Relaxed point defects in Ti3AlC2 (P63/mmc)

Each is one defect in a periodic cell, named by the atoms that it adds and removes. Nearby atoms may have rearranged, and its site needn't be the most stable one. Unless it was free, the lattice is the bulk crystal's, which may come from another functional.

O in place of one C atom (Al18C35OTi54), relaxed in r2SCAN:
108
Lattice="-9.2073 0 0 4.6037 -7.9738 0 0 0 18.6314" pbc="T T T"
C -3.069 -7.088 1.291
C 0 -7.088 1.291
C 3.069 -7.088 1.291
C -4.604 -4.43 1.291
C -1.534 -4.43 1.291
C 1.534 -4.43 1.291
C -6.138 -1.772 1.291
C -3.069 -1.772 1.291
C 0 -1.772 1.291
Ti -4.604 -6.202 2.366
Ti -1.534 -6.202 2.365
Ti 1.534 -6.202 2.365
Ti -6.138 -3.544 2.365
Ti -3.069 -3.544 2.365
Ti 0 -3.544 2.365
Ti -7.673 -0.886 2.365
Ti -4.604 -0.886 2.364
Ti -1.534 -0.886 2.365
Al -3.069 -5.316 4.662
Al 0 -5.316 4.663
Al 3.069 -5.316 4.662
Al -4.604 -2.659 4.66
Al -1.535 -2.658 4.663
Al 1.535 -2.658 4.663
Al -6.139 0.001 4.66
Al -3.068 0.001 4.66
Al 0 0 4.662
Ti -4.604 -6.202 6.953
Ti -1.533 -6.206 6.953
Ti 1.533 -6.206 6.953
Ti -6.136 -3.541 6.953
Ti -3.072 -3.541 6.953
Ti 0 -3.544 6.958
Ti -7.669 -0.885 6.953
Ti -4.604 -0.886 6.951
Ti -1.539 -0.885 6.953
C -3.075 -7.084 8.038
C 0 -7.088 8.028
C 3.075 -7.084 8.038
C -4.604 -4.437 8.038
C -1.537 -4.431 8.033
C 1.537 -4.431 8.033
C -6.138 -1.772 8.028
C -3.069 -1.772 8.028
C 0 -1.77 8.033
Ti -3.037 -5.297 9.3
Ti 0 -5.316 9.323
Ti 3.037 -5.297 9.3
Ti -4.604 -2.655 9.32
Ti -1.535 -2.658 9.323
Ti 1.535 -2.658 9.323
Ti -6.136 -0.001 9.32
Ti -3.072 -0.001 9.32
Ti 0 -0.037 9.3
O -4.604 -6.202 10.607
C -1.547 -6.202 10.611
C 1.547 -6.202 10.611
C -6.132 -3.554 10.611
C -3.075 -3.554 10.611
C 0 -3.544 10.614
C -7.679 -0.876 10.611
C -4.604 -0.886 10.613
C -1.528 -0.876 10.611
Ti -3.066 -7.089 11.685
Ti 0 -7.086 11.687
Ti 3.066 -7.089 11.685
Ti -4.604 -4.427 11.685
Ti -1.531 -4.428 11.692
Ti 1.531 -4.428 11.692
Ti -6.139 -1.773 11.687
Ti -3.068 -1.773 11.687
Ti 0 -1.776 11.692
Al -4.604 -7.964 13.961
Al -1.544 -7.968 13.963
Al 1.544 -7.968 13.963
Al -6.13 -5.321 13.961
Al -3.078 -5.321 13.961
Al 0 -5.316 13.971
Al -4.604 -2.669 13.963
Al -1.535 -2.658 13.971
Al 1.535 -2.658 13.971
Ti -3.07 -7.087 16.261
Ti 0 -7.088 16.259
Ti 3.07 -7.087 16.261
Ti -4.604 -4.431 16.261
Ti -1.536 -4.43 16.26
Ti 1.536 -4.43 16.26
Ti -6.138 -1.772 16.259
Ti -3.069 -1.772 16.259
Ti 0 -1.771 16.26
C -4.604 -6.202 17.337
C -1.535 -6.202 17.334
C 1.535 -6.202 17.334
C -6.138 -3.544 17.334
C -3.069 -3.544 17.334
C 0 -3.544 17.333
C -7.673 -0.886 17.334
C -4.604 -0.886 17.332
C -1.535 -0.886 17.334
Ti -3.069 -5.316 18.629
Ti 0 -5.316 18.628
Ti 3.069 -5.316 18.629
Ti -4.604 -2.658 18.628
Ti -1.535 -2.658 18.628
Ti 1.535 -2.658 18.628
Ti -6.138 0 18.628
Ti -3.069 0 18.628
Ti 0 0 18.629

Si in place of one C atom (Al18C35SiTi54), relaxed in r2SCAN:
108
Lattice="-9.2073 0 0 4.6037 -7.9738 0 0 0 18.6314" pbc="T T T"
Ti -1.537 -7.973 0.006
Ti 1.537 -7.973 0.006
Ti 4.604 -7.972 0.001
Ti -3.07 -5.317 0.001
Ti 0 -5.316 0.007
Ti 3.07 -5.317 0.001
Ti -4.604 -2.66 0.006
Ti -1.535 -2.658 0.007
Ti 1.535 -2.658 0.007
C -3.069 -7.088 1.294
C 0 -7.087 1.296
C 3.069 -7.088 1.294
C -4.604 -4.43 1.294
C -1.535 -4.43 1.295
C 1.535 -4.43 1.295
C -6.139 -1.772 1.296
C -3.068 -1.772 1.296
C 0 -1.771 1.295
Ti -4.604 -6.202 2.365
Ti -1.536 -6.202 2.367
Ti 1.536 -6.202 2.367
Ti -6.138 -3.545 2.367
Ti -3.07 -3.545 2.367
Ti 0 -3.544 2.368
Ti -7.673 -0.885 2.367
Ti -4.604 -0.886 2.366
Ti -1.534 -0.885 2.367
Al 0 -5.318 4.644
Al -7.671 -2.657 4.644
Al -4.604 -2.652 4.647
Al -1.536 -2.657 4.644
Al -6.133 -0.003 4.647
Al -3.074 -0.003 4.647
Al -4.604 -7.967 4.65
Al -6.133 -5.319 4.65
Al -3.075 -5.319 4.65
Ti -1.527 -6.212 6.922
Ti 1.527 -6.212 6.922
Ti -6.133 -3.533 6.922
Ti -3.074 -3.533 6.922
Ti 0 -3.544 6.916
Ti -7.661 -0.887 6.922
Ti -4.604 -0.886 6.929
Ti -1.547 -0.887 6.922
Ti -4.604 -6.202 6.955
C -3.06 -7.093 8.001
C 0 -7.09 8.007
C 3.06 -7.093 8.001
C -4.604 -4.42 8.001
C -1.525 -4.425 7.99
C 1.525 -4.425 7.99
C -6.136 -1.771 8.007
C -3.071 -1.771 8.007
C 0 -1.783 7.99
Ti -2.983 -5.266 9.258
Ti 0 -5.32 9.305
Ti 2.983 -5.266 9.258
Ti -7.669 -2.656 9.305
Ti -1.538 -2.656 9.305
Ti -4.604 -2.642 9.299
Ti 0 -0.099 9.258
Ti -6.125 -0.008 9.299
Ti -3.083 -0.008 9.299
C -1.511 -6.203 10.598
C 1.511 -6.203 10.598
C -6.149 -3.523 10.598
C -3.058 -3.523 10.598
C 0 -3.544 10.601
C -7.66 -0.906 10.598
C -4.604 -0.886 10.589
C -1.547 -0.906 10.598
Si -4.604 -6.202 10.726
Ti 0 -7.095 11.679
Ti -1.532 -4.428 11.674
Ti 1.532 -4.428 11.674
Ti -6.132 -1.768 11.679
Ti -3.075 -1.768 11.679
Ti 0 -1.775 11.674
Ti -2.874 -7.2 11.801
Ti 2.874 -7.2 11.801
Ti -4.604 -4.205 11.801
Al -3.041 -5.3 13.99
Al 0 -5.323 13.973
Al 3.041 -5.3 13.99
Al -7.667 -2.655 13.973
Al -1.54 -2.655 13.973
Al -4.604 -2.592 14.026
Al -6.081 -0.033 14.026
Al -3.126 -0.033 14.026
Al 0 -0.032 13.99
Ti -3.068 -7.089 16.261
Ti 0 -7.087 16.284
Ti 3.068 -7.089 16.261
Ti -4.604 -4.428 16.261
Ti -1.532 -4.428 16.277
Ti 1.532 -4.428 16.277
Ti -6.139 -1.772 16.284
Ti -3.069 -1.772 16.284
Ti 0 -1.775 16.277
C -4.604 -6.202 17.335
C -1.537 -6.201 17.346
C 1.537 -6.201 17.346
C -6.137 -3.546 17.346
C -3.07 -3.546 17.346
C 0 -3.544 17.349
C -7.675 -0.884 17.346
C -1.533 -0.884 17.346
C -4.604 -0.886 17.355

Cl in place of one C atom (Al18C35ClTi54), relaxed in r2SCAN:
108
Lattice="-9.2073 0 0 4.6037 -7.9738 0 0 0 18.6314" pbc="T T T"
Ti -1.536 -7.973 0.003
Ti 1.536 -7.973 0.003
Ti 4.604 -7.973 0
Ti -3.07 -5.316 0
Ti 0 -5.316 0.003
Ti 3.07 -5.316 0
Ti -4.604 -2.66 0.003
Ti -1.534 -2.658 0.003
Ti 1.534 -2.658 0.003
C -3.069 -7.088 1.293
C 0 -7.087 1.294
C 3.069 -7.088 1.293
C -4.604 -4.43 1.293
C -1.535 -4.43 1.293
C 1.535 -4.43 1.293
C -6.138 -1.772 1.294
C -3.069 -1.772 1.294
C 0 -1.772 1.293
Ti -4.604 -6.202 2.365
Ti -1.535 -6.202 2.366
Ti 1.535 -6.202 2.366
Ti -6.138 -3.545 2.366
Ti -3.069 -3.545 2.366
Ti 0 -3.544 2.367
Ti -7.673 -0.886 2.366
Ti -4.604 -0.886 2.365
Ti -1.534 -0.886 2.366
Al 0 -5.318 4.65
Al -7.671 -2.657 4.65
Al -1.536 -2.657 4.65
Al -4.604 -7.971 4.655
Al -6.135 -5.317 4.655
Al -3.072 -5.317 4.655
Al -4.604 -2.655 4.651
Al -6.136 -0.001 4.651
Al -3.071 -0.001 4.651
Ti -4.604 -6.202 6.947
Ti -1.527 -6.214 6.928
Ti 1.527 -6.214 6.928
Ti -6.132 -3.531 6.928
Ti -3.075 -3.531 6.928
Ti 0 -3.544 6.924
Ti -7.659 -0.887 6.928
Ti -4.604 -0.886 6.933
Ti -1.549 -0.887 6.928
C -3.066 -7.09 8.015
C 0 -7.09 8.015
C 3.066 -7.09 8.015
C -4.604 -4.426 8.015
C -1.525 -4.424 8.001
C 1.525 -4.424 8.001
C -6.137 -1.771 8.015
C -3.071 -1.771 8.015
C 0 -1.783 8.001
Ti -2.965 -5.256 9.251
Ti 0 -5.318 9.313
Ti 2.965 -5.256 9.251
Ti -7.671 -2.657 9.313
Ti -1.537 -2.657 9.313
Ti -4.604 -2.642 9.306
Ti 0 -0.12 9.251
Ti -6.125 -0.008 9.306
Ti -3.083 -0.008 9.306
C -1.527 -6.199 10.605
C 1.527 -6.199 10.605
C -6.145 -3.539 10.605
C -3.063 -3.539 10.605
C 0 -3.544 10.602
C -7.672 -0.894 10.605
C -4.604 -0.886 10.598
C -1.535 -0.894 10.605
Cl -4.604 -6.202 10.654
Ti 0 -7.089 11.685
Ti -1.52 -4.422 11.691
Ti 1.52 -4.422 11.691
Ti -6.137 -1.771 11.685
Ti -3.07 -1.771 11.685
Ti 0 -1.788 11.691
Ti -2.916 -7.176 11.794
Ti 2.916 -7.176 11.794
Ti -4.604 -4.253 11.794
Al -3.053 -5.306 13.983
Al 0 -5.32 13.972
Al 3.053 -5.306 13.983
Al -7.669 -2.656 13.972
Al -1.539 -2.656 13.972
Al -4.604 -2.614 14.006
Al -6.1 -0.022 14.006
Al -3.107 -0.022 14.006
Al 0 -0.019 13.983
Ti -3.068 -7.088 16.261
Ti 0 -7.088 16.275
Ti 3.068 -7.088 16.261
Ti -4.604 -4.429 16.261
Ti -1.534 -4.429 16.27
Ti 1.534 -4.429 16.27
Ti -6.138 -1.772 16.275
Ti -3.069 -1.772 16.275
Ti 0 -1.773 16.27
C -4.604 -6.202 17.336
C -1.536 -6.201 17.341
C 1.536 -6.201 17.341
C -6.138 -3.546 17.341
C -3.07 -3.546 17.341
C 0 -3.544 17.341
C -7.674 -0.885 17.341
C -4.604 -0.886 17.346
C -1.533 -0.885 17.341

B in place of one C atom (Al18BC35Ti54), relaxed in r2SCAN:
108
Lattice="-9.2073 0 0 4.6037 -7.9738 0 0 0 18.6314" pbc="T T T"
Ti -3.069 -5.316 0.001
Ti 0 -5.316 0.003
Ti 3.069 -5.316 0.001
Ti -4.604 -2.658 0.002
Ti -1.535 -2.658 0.003
Ti 1.535 -2.658 0.003
Ti -6.139 0 0.002
Ti -3.069 0 0.002
Ti 0 0 0.001
C -3.069 -7.088 1.294
C 0 -7.088 1.294
C 3.069 -7.088 1.294
C -4.604 -4.43 1.294
C -1.535 -4.43 1.294
C 1.535 -4.43 1.294
C -6.138 -1.772 1.294
C -3.069 -1.772 1.294
C 0 -1.772 1.294
Ti -4.604 -6.202 2.366
Ti -1.535 -6.202 2.367
Ti 1.535 -6.202 2.367
Ti -6.138 -3.544 2.367
Ti -3.069 -3.544 2.367
Ti 0 -3.544 2.367
Ti -7.673 -0.886 2.367
Ti -4.604 -0.886 2.367
Ti -1.534 -0.886 2.367
Al -4.604 -7.971 4.655
Al -6.136 -5.317 4.655
Al -3.072 -5.317 4.655
Al 0 -5.316 4.653
Al -4.604 -2.655 4.654
Al -1.535 -2.658 4.653
Al 1.535 -2.658 4.653
Al -6.136 -0.001 4.654
Al -3.072 -0.001 4.654
Ti -1.533 -6.204 6.941
Ti 1.533 -6.204 6.941
Ti -6.137 -3.541 6.941
Ti -3.071 -3.541 6.941
Ti 0 -3.544 6.941
Ti -7.67 -0.886 6.941
Ti -4.604 -0.886 6.945
Ti -1.538 -0.886 6.941
Ti -4.604 -6.202 6.953
C -3.066 -7.089 8.016
C 0 -7.088 8.018
C 3.066 -7.089 8.016
C -4.604 -4.427 8.016
C -1.533 -4.429 8.013
C 1.533 -4.429 8.013
C -6.138 -1.772 8.018
C -3.07 -1.772 8.018
C 0 -1.774 8.013
Ti -3.05 -5.305 9.304
Ti 0 -5.317 9.311
Ti 3.05 -5.305 9.304
Ti -4.604 -2.658 9.312
Ti -1.535 -2.658 9.311
Ti 1.535 -2.658 9.311
Ti -6.138 0 9.312
Ti -3.069 0 9.312
Ti 0 -0.022 9.304
B -4.604 -6.202 10.628
C -1.526 -6.202 10.606
C 1.526 -6.202 10.606
C -6.143 -3.537 10.606
C -3.065 -3.537 10.606
C 0 -3.544 10.607
C -7.669 -0.894 10.606
C -4.604 -0.886 10.605
C -1.539 -0.894 10.606
Ti -3.03 -7.111 11.711
Ti 0 -7.088 11.679
Ti 3.03 -7.111 11.711
Ti -4.604 -4.384 11.711
Ti -1.536 -4.431 11.677
Ti 1.536 -4.431 11.677
Ti -6.138 -1.772 11.679
Ti -3.069 -1.772 11.679
Ti 0 -1.77 11.677
Al -3.059 -5.31 13.983
Al 0 -5.315 13.975
Al 3.059 -5.31 13.983
Al -1.534 -2.658 13.975
Al 1.534 -2.658 13.975
Al -4.604 -2.646 13.985
Al -6.128 -0.006 13.985
Al -3.079 -0.006 13.985
Al 0 -0.011 13.983
Ti -3.069 -7.088 16.265
Ti 0 -7.088 16.269
Ti 3.069 -7.088 16.265
Ti -4.604 -4.429 16.265
Ti -1.533 -4.429 16.27
Ti 1.533 -4.429 16.27
Ti -6.138 -1.772 16.269
Ti -3.069 -1.772 16.269
Ti 0 -1.773 16.27
C -4.604 -6.202 17.338
C -1.535 -6.202 17.341
C 1.535 -6.202 17.341
C -6.138 -3.544 17.341
C -3.069 -3.544 17.341
C 0 -3.544 17.343
C -7.673 -0.886 17.341
C -4.604 -0.886 17.343
C -1.534 -0.886 17.341

F in place of one C atom (Al18C35FTi54), relaxed in r2SCAN:
108
Lattice="-9.2073 0 0 4.6037 -7.9738 0 0 0 18.6314" pbc="T T T"
C -3.069 -7.088 1.291
C 0 -7.088 1.29
C 3.069 -7.088 1.291
C -4.604 -4.43 1.291
C -1.534 -4.43 1.291
C 1.534 -4.43 1.291
C -6.138 -1.772 1.29
C -3.069 -1.772 1.29
C 0 -1.772 1.291
Ti -4.604 -6.202 2.364
Ti -1.535 -6.202 2.364
Ti 1.535 -6.202 2.364
Ti -6.138 -3.544 2.364
Ti -3.069 -3.544 2.364
Ti 0 -3.544 2.364
Ti -7.673 -0.886 2.364
Ti -4.604 -0.886 2.362
Ti -1.534 -0.886 2.364
Al -4.604 -7.971 4.661
Al -6.135 -5.317 4.661
Al -3.072 -5.317 4.661
Al 0 -5.319 4.658
Al -7.67 -2.656 4.658
Al -4.604 -2.657 4.657
Al -1.537 -2.656 4.658
Al -6.137 -0.001 4.657
Al -3.07 -0.001 4.657
Ti -1.527 -6.214 6.941
Ti 1.527 -6.214 6.941
Ti -6.131 -3.531 6.941
Ti -3.076 -3.531 6.941
Ti 0 -3.544 6.947
Ti -7.658 -0.886 6.941
Ti -4.604 -0.886 6.949
Ti -1.549 -0.886 6.941
Ti -4.604 -6.202 6.959
C -3.079 -7.082 8.044
C 0 -7.088 8.027
C 3.079 -7.082 8.044
C -4.604 -4.441 8.044
C -1.533 -4.429 8.021
C 1.533 -4.429 8.021
C -6.138 -1.772 8.027
C -3.069 -1.772 8.027
C 0 -1.774 8.021
Ti -2.979 -5.264 9.262
Ti 0 -5.316 9.32
Ti 2.979 -5.264 9.262
Ti -4.604 -2.657 9.319
Ti -1.535 -2.658 9.32
Ti 1.535 -2.658 9.32
Ti 0 -0.104 9.262
Ti -6.137 -0.001 9.319
Ti -3.07 -0.001 9.319
F -4.604 -6.202 10.599
C -1.552 -6.198 10.611
C 1.552 -6.198 10.611
C -6.133 -3.56 10.611
C -3.075 -3.56 10.611
C 0 -3.544 10.614
C -7.684 -0.873 10.611
C -4.604 -0.886 10.611
C -1.523 -0.873 10.611
Ti -3 -7.128 11.748
Ti 0 -7.085 11.686
Ti 3 -7.128 11.748
Ti -1.529 -4.427 11.695
Ti 1.529 -4.427 11.695
Ti -4.604 -4.35 11.748
Ti -6.14 -1.773 11.686
Ti -3.067 -1.773 11.686
Ti 0 -1.778 11.695
Al -4.604 -7.967 13.968
Al -6.132 -5.319 13.968
Al -3.075 -5.319 13.968
Al 0 -5.318 13.97
Al -7.67 -2.657 13.97
Al -4.604 -2.657 13.977
Al -1.537 -2.657 13.97
Al -6.137 -0.001 13.977
Al -3.07 -0.001 13.977
Ti -3.07 -7.087 16.26
Ti 0 -7.088 16.262
Ti 3.07 -7.087 16.26
Ti -4.604 -4.431 16.26
Ti -1.535 -4.43 16.262
Ti 1.535 -4.43 16.262
Ti -6.138 -1.772 16.262
Ti -3.069 -1.772 16.262
Ti 0 -1.771 16.262
C -4.604 -6.202 17.337
C -1.535 -6.202 17.335
C 1.535 -6.202 17.335
C -6.138 -3.544 17.335
C -3.069 -3.544 17.335
C 0 -3.544 17.333
C -7.673 -0.886 17.335
C -4.604 -0.886 17.334
C -1.534 -0.886 17.335
Ti -3.069 -5.316 18.629
Ti 0 -5.316 18.629
Ti 3.069 -5.316 18.629
Ti -4.604 -2.659 18.628
Ti -1.535 -2.658 18.629
Ti 1.535 -2.658 18.629
Ti -6.139 0 18.628
Ti -3.068 0 18.628
Ti 0 0 18.629

As in place of one C atom (Al18AsC35Ti54), relaxed in r2SCAN:
108
Lattice="-9.2073 0 0 4.6037 -7.9738 0 0 0 18.6314" pbc="T T T"
Ti -1.537 -7.973 0.007
Ti 1.537 -7.973 0.007
Ti 4.604 -7.972 0.002
Ti -3.07 -5.317 0.002
Ti 0 -5.316 0.008
Ti 3.07 -5.317 0.002
Ti -4.604 -2.66 0.007
Ti -1.534 -2.658 0.008
Ti 1.534 -2.658 0.008
C -3.069 -7.088 1.295
C 0 -7.087 1.297
C 3.069 -7.088 1.295
C -4.604 -4.43 1.295
C -1.535 -4.43 1.296
C 1.535 -4.43 1.296
C -6.139 -1.772 1.297
C -3.069 -1.772 1.297
C 0 -1.772 1.296
Ti -4.604 -6.202 2.365
Ti -1.536 -6.202 2.368
Ti 1.536 -6.202 2.368
Ti -6.138 -3.545 2.368
Ti -3.07 -3.545 2.368
Ti 0 -3.544 2.369
Ti -7.674 -0.885 2.368
Ti -4.604 -0.886 2.367
Ti -1.534 -0.885 2.368
Al 0 -5.318 4.643
Al -7.671 -2.657 4.643
Al -4.604 -2.653 4.646
Al -1.537 -2.657 4.643
Al -6.134 -0.003 4.646
Al -3.074 -0.003 4.646
Al -4.604 -7.968 4.651
Al -6.133 -5.319 4.651
Al -3.074 -5.319 4.651
Ti -1.526 -6.213 6.92
Ti 1.526 -6.213 6.92
Ti -6.133 -3.531 6.92
Ti -3.074 -3.531 6.92
Ti 0 -3.544 6.908
Ti -7.659 -0.888 6.92
Ti -4.604 -0.886 6.925
Ti -1.548 -0.888 6.92
Ti -4.604 -6.202 6.951
C -3.06 -7.093 8.001
C 0 -7.091 8.007
C 3.06 -7.093 8.001
C -4.604 -4.419 8.001
C -1.522 -4.423 7.985
C 1.522 -4.423 7.985
C -6.136 -1.77 8.007
C -3.072 -1.77 8.007
C 0 -1.786 7.985
Ti -2.967 -5.257 9.248
Ti 2.967 -5.257 9.248
Ti 0 -0.118 9.248
Ti 0 -5.319 9.303
Ti -7.67 -2.656 9.303
Ti -1.537 -2.656 9.303
Ti -4.604 -2.639 9.297
Ti -6.122 -0.01 9.297
Ti -3.086 -0.01 9.297
C -1.511 -6.201 10.599
C 1.511 -6.201 10.599
C -6.15 -3.524 10.599
C -3.057 -3.524 10.599
C 0 -3.544 10.596
C -7.662 -0.906 10.599
C -4.604 -0.886 10.591
C -1.546 -0.906 10.599
As -4.604 -6.202 10.718
Ti 0 -7.095 11.682
Ti -1.523 -4.423 11.68
Ti 1.523 -4.423 11.68
Ti -6.132 -1.768 11.682
Ti -3.075 -1.768 11.682
Ti 0 -1.785 11.68
Ti -2.862 -7.208 11.809
Ti 2.862 -7.208 11.809
Ti -4.604 -4.19 11.809
Al -3.036 -5.296 13.992
Al 0 -5.322 13.974
Al 3.036 -5.296 13.992
Al -7.668 -2.655 13.974
Al -1.54 -2.655 13.974
Al -4.604 -2.586 14.03
Al -6.075 -0.036 14.03
Al -3.132 -0.036 14.03
Al 0 -0.039 13.992
Ti -3.068 -7.089 16.263
Ti 0 -7.087 16.285
Ti 3.068 -7.089 16.263
Ti -4.604 -4.428 16.263
Ti -1.532 -4.429 16.277
Ti 1.532 -4.429 16.277
Ti -6.139 -1.772 16.285
Ti -3.069 -1.772 16.285
Ti 0 -1.774 16.277
C -4.604 -6.202 17.336
C -1.537 -6.201 17.346
C 1.537 -6.201 17.346
C -6.138 -3.547 17.346
C -3.07 -3.547 17.346
C 0 -3.544 17.348
C -7.675 -0.884 17.346
C -1.533 -0.884 17.346
C -4.604 -0.886 17.356
